Relaxed crystal structures

BiCuP2S6 (R-3), relaxed in r2SCAN+rVV10:
{"group": "R-3", "cell": {"a": 6.253, "c": 39.386}, "sites": [["Bi", "6c", 0, 0, 0.0908], ["Cu", "6c", 0, 0, 0.3811], ["P", "6c", 0, 0, 0.2202], ["P", "6c", 0, 0, 0.2774], ["S", "18f", 0.0154, 0.3606, 0.373], ["S", "18f", -0.0026, 0.6192, 0.127]]}

BiCuP2Te6 (R-3), relaxed in r2SCAN+rVV10:
{"group": "R-3", "cell": {"a": 7.09, "c": 42.367}, "sites": [["Bi", "6c", 0, 0, 0.0899], ["Cu", "6c", 0, 0, 0.3859], ["P", "6c", 0, 0, 0.2207], ["P", "6c", 0, 0, 0.2744], ["Te", "18f", -0.0004, 0.3452, 0.3718], ["Te", "18f", 0.0262, 0.6338, 0.127]]}

CuSbP2Te6 (R-3), relaxed in r2SCAN+rVV10:
{"group": "R-3", "cell": {"a": 7.038, "c": 42.156}, "sites": [["Sb", "6c", 0, 0, 0.0893], ["Cu", "6c", 0, 0, 0.3869], ["P", "6c", 0, 0, 0.2205], ["P", "6c", 0, 0, 0.2741], ["Te", "18f", -0.0047, 0.3445, 0.3721], ["Te", "18f", 0.0278, 0.6418, 0.1268]]}

AgSbP2Te6 (R-3), relaxed in r2SCAN+rVV10:
{"group": "R-3", "cell": {"a": 7.11, "c": 41.886}, "sites": [["Sb", "6c", 0, 0, 0.0871], ["Ag", "6c", 0, 0, 0.4039], ["P", "6c", 0, 0, 0.2209], ["P", "6c", 0, 0, 0.275], ["Te", "18f", -0.0039, 0.3558, 0.3712], ["Te", "18f", 0.0218, 0.6414, 0.127]]}
